Relaxed structures: K0.5Na0.5Ta0.5Nb0.5O3/BiGaO3 on K0.5Na0.5Ta0.5Nb0.5O3(001)

Each layer is strained to the substrate's lattice, and an alloy is one ordered cell. In a superlattice, the layers' middles were held while the interfaces relaxed.

Bulk K0.5Na0.5Ta0.5Nb0.5O3, strained in its (001) plane, started from a⁻a⁻c⁻ tilts (K0.5Na0.5Ta0.5Nb0.5O3), relaxed in r2SCAN:
{"group": "P-1", "cell": {"a": 5.569, "b": 5.569, "c": 7.962, "alpha": 90.0, "beta": 90.0, "gamma": 90.0}, "sites": [["K", "2i", 0, 0.5, 0.75], ["Na", "2i", 0.5, 0.0002, 0.75], ["Nb", "1b", 0, 0, 0.5], ["Nb", "1e", 0.5, 0.5, 0], ["O", "2i", 0, 0.9995, 0.2497], ["O", "2i", 0.2389, 0.261, 0.4997], ["O", "2i", 0.2389, 0.7389, 0.9997], ["O", "2i", 0.2656, 0.2344, 0.0003], ["O", "2i", 0.2656, 0.7655, 0.5004], ["O", "2i", 0.5, 0.5008, 0.2503], ["Ta", "1a", 0, 0, 0], ["Ta", "1h", 0.5, 0.5, 0.5]]}

Bulk BiGaO3, strained in its (001) plane, started from a⁻a⁻c⁺ tilts (BiGaO3), relaxed in r2SCAN:
{"group": "Pnma", "cell": {"a": 5.569, "b": 7.625, "c": 5.569}, "sites": [["Bi", "4c", 0.0431, 0.75, 0.493], ["Ga", "4a", 0, 0, 0], ["O", "4c", 0.024, 0.25, 0.0879], ["O", "8d", 0.2074, 0.0445, 0.7047]]}

Bulk BiGaO3, strained in its (001) plane, started from a⁻a⁻c⁻ tilts (BiGaO3), relaxed in r2SCAN:
{"group": "Imma", "cell": {"a": 5.569, "b": 7.631, "c": 5.569}, "sites": [["Bi", "4e", 0, 0.25, 0.474], ["Ga", "4a", 0, 0, 0], ["O", "4e", 0, 0.25, 0.9134], ["O", "8g", 0.25, 0.0545, 0.25]]}

A superlattice of the two layers (11 Bi, 11 Ga, 7 K, 6 Na, 7 Nb, 72 O and 6 Ta atoms), relaxed in r2SCAN:
120
Lattice="5.569 0 0 0 5.569 0 -0.0002 0.0002 46.8276" pbc="T T T"
O 4.05 1.322 0.283
O 4.325 4.046 0.297
O 0.438 0.142 1.907
Bi 5.303 2.54 1.881
O 2.476 2.942 1.95
Bi 2.629 5.235 1.924
O 4.064 1.284 3.435
O 4.485 3.939 3.559
Ga 5.534 0.036 3.804
Ga 2.771 2.767 3.854
O 1.712 4.453 4.069
O 1.251 1.566 4.213
Bi 2.629 0.245 5.745
O 3.278 2.687 5.741
Bi 5.509 3.068 5.682
O 5.135 5.407 5.719
O 1.14 1.629 7.286
O 1.645 4.414 7.286
Ga 0 0 7.625
Ga 2.784 2.785 7.625
O 3.924 1.155 7.965
O 4.429 3.94 7.965
O 0.489 0.133 9.532
Bi 5.53 2.544 9.532
O 2.295 2.918 9.532
Bi 2.824 5.329 9.532
O 3.924 1.155 11.099
O 4.429 3.94 11.099
Ga 0 0 11.438
Ga 2.784 2.784 11.438
O 1.14 1.629 11.778
O 1.645 4.414 11.778
Bi 2.745 0.24 13.345
O 3.274 2.651 13.345
Bi 0.039 3.025 13.345
O 5.08 5.436 13.345
O 1.096 1.654 14.919
O 1.614 4.415 14.923
Ga 2.803 2.8 15.247
Ga 5.556 5.563 15.231
O 3.847 1.119 15.527
O 4.33 4.027 15.621
O 0.443 0.187 17.115
O 2.352 2.842 17.139
Bi 2.896 5.356 17.076
Bi 0.121 2.482 17.216
O 3.986 1.16 18.693
O 4.389 3.896 18.942
Ga 0.001 0.022 19.071
Ga 2.803 2.712 19.066
O 1.08 1.645 19.215
O 1.41 4.215 19.299
Bi 0.114 3.12 20.694
K 2.785 0.06 20.957
O 2.946 2.742 21.026
O 5.393 5.437 21.039
O 1.396 1.365 22.908
O 1.351 4.12 22.88
Ta 0.009 0.086 23.015
Nb 2.823 2.841 22.971
O 4.172 1.371 23.109
O 4.192 4.138 23.131
K 2.787 0.017 24.984
O 2.628 2.758 24.977
Na 0.056 2.933 24.991
O 0.1 5.528 24.975
O 4.133 1.334 26.909
Ta 2.788 2.836 26.94
O 4.231 4.096 26.866
Nb 0.005 0.056 26.966
O 1.344 1.413 27.044
O 1.398 4.172 27.009
K 2.78 0.014 28.938
O 2.864 2.807 28.935
Na 5.567 2.859 28.942
O 5.504 5.494 28.938
O 1.326 1.458 30.84
Ta 0 0 30.915
O 4.136 1.351 30.918
Nb 2.784 2.785 30.915
O 1.433 4.218 30.913
O 4.243 4.111 30.99
O 0.044 0.061 32.902
O 2.719 2.744 32.907
Na 0.011 2.774 32.905
K 2.79 5.564 32.904
O 4.243 4.11 34.818
Nb 0 0 34.893
O 4.135 1.35 34.891
Ta 2.784 2.785 34.893
O 1.434 4.219 34.896
O 1.325 1.46 34.968
K 2.779 0.005 36.883
O 2.849 2.825 36.88
Na 5.558 2.795 36.882
O 5.525 5.508 36.885
O 1.323 1.474 38.766
Nb 2.744 2.756 38.823
O 4.14 1.364 38.887
O 1.463 4.239 38.852
Ta 5.542 5.536 38.909
O 4.253 4.1 38.969
O 0.091 0.086 40.85
Na 5.496 2.692 40.827
O 2.67 2.727 40.853
K 2.779 5.545 40.851
O 4.281 4.078 42.687
O 4.152 1.352 42.797
Ta 2.741 2.764 42.762
O 1.485 4.235 42.903
Nb 5.52 5.532 42.925
O 1.343 1.468 42.994
Na 5.477 2.755 44.72
K 2.771 0.022 44.814
O 3.04 2.83 44.816
O 5.425 5.472 44.825
O 1.209 1.59 46.573
Nb 2.677 2.748 46.666
O 1.605 4.38 46.759
Ga 5.544 5.512 46.761
